Relaxed surfaces of MgMnO3 (R-3)

Miller indices refer to the conventional cell with roughly a = 4.9 Å, c = 13.7 Å. A slab's termination, or an adsorbate's site, needn't be the most stable one. Unless it was free, the lattice is the bulk crystal's, which may come from another functional.

A (0001) slab (6 Mg, 6 Mn and 18 O atoms), relaxed in r2SCAN:
30
Lattice="4.9313 0 0 -2.4657 4.2706 0 0 0 27.3198" pbc="T T F"
Mg 0 0 7.752
O 3.053 0.028 7.994
O 0.963 1.612 7.994
O 3.38 2.63 7.994
Mn 0 2.847 8.982
Mn 2.466 1.424 9.11
O -0.832 1.558 10.118
O 1.533 2.771 10.118
O -0.701 4.213 10.118
Mg 0 0 11.061
Mg 0 2.847 11.701
O 3.432 0.102 12.597
O 0.838 1.248 12.597
O 3.127 2.921 12.597
Mn 2.466 1.424 13.534
Mn 0 0 13.786
O 1.627 0.176 14.722
O 3.965 1.321 14.722
O 1.804 2.773 14.722
Mg 0 2.847 15.618
Mg 2.466 1.424 16.258
O 0.701 1.482 17.201
O -1.533 2.923 17.201
O 0.832 4.137 17.201
Mn 0 0 18.209
Mn 0 2.847 18.338
O -0.588 1.395 19.325
O 1.551 3.064 19.325
O -0.963 4.082 19.325
Mg 2.466 1.424 19.567

A (10-17) slab (12 Mg, 12 Mn and 36 O atoms), relaxed in r2SCAN:
60
Lattice="4.9313 0 0 -2.4657 10.9622 0 0 0 25.66" pbc="T T F"
O -0.976 8.7 7.305
O 1.599 9.709 7.595
Mg -0.015 0.415 8.004
O 1.885 0.402 8.245
Mn 2.541 8.205 8.301
O 2.97 6.418 8.463
Mn 0.021 9.588 8.525
O 4.04 1.88 8.894
O 0.827 7.994 9.181
Mg -0.19 6.355 9.338
O 1.622 2.915 9.383
Mg 2.496 4.676 9.412
O -1.526 9.109 9.636
Mn 2.504 1.28 9.814
O -0.588 4.43 10.036
O 0.724 10.471 10.135
Mn 0.041 2.634 10.314
O 1.477 5.716 10.745
O 0.87 1.014 10.805
Mg 0.028 8.595 11.071
Mg 2.464 10.187 11.064
O -0.845 6.762 11.242
O 3.446 2.065 11.317
Mn 0.009 5.112 11.766
O 1.815 8.279 11.9
O 0.664 3.37 11.997
Mn 2.457 6.522 12.14
O -0.958 9.616 12.485
O 3.291 4.877 12.669
Mg 2.479 3.033 12.798
Mg -0.013 1.535 12.861
O 1.641 10.653 12.989
O 0.958 5.914 13.174
Mn 2.474 9.008 13.519
O 1.801 1.197 13.661
O 3.116 7.251 13.759
Mn -0.009 10.417 13.892
O 3.951 2.503 14.341
O 0.845 8.768 14.416
Mg 2.467 5.343 14.594
Mg -0.028 6.935 14.588
O 1.596 3.554 14.853
O -1.477 9.814 14.913
Mn 2.425 1.934 15.344
O -0.724 5.06 15.524
O 3.053 0.138 15.622
Mn -0.038 3.288 15.844
O 1.526 6.421 16.022
Mg 2.436 10.854 16.247
O 0.843 1.653 16.275
Mg 0.19 9.175 16.32
O -0.827 7.536 16.477
O 3.356 2.688 16.764
Mn -0.021 5.942 17.134
O 1.961 9.112 17.195
O 0.581 4.166 17.414
Mn 2.391 7.325 17.358
Mg 2.48 4.152 17.655
O 3.333 5.821 18.064
O 0.977 6.83 18.354
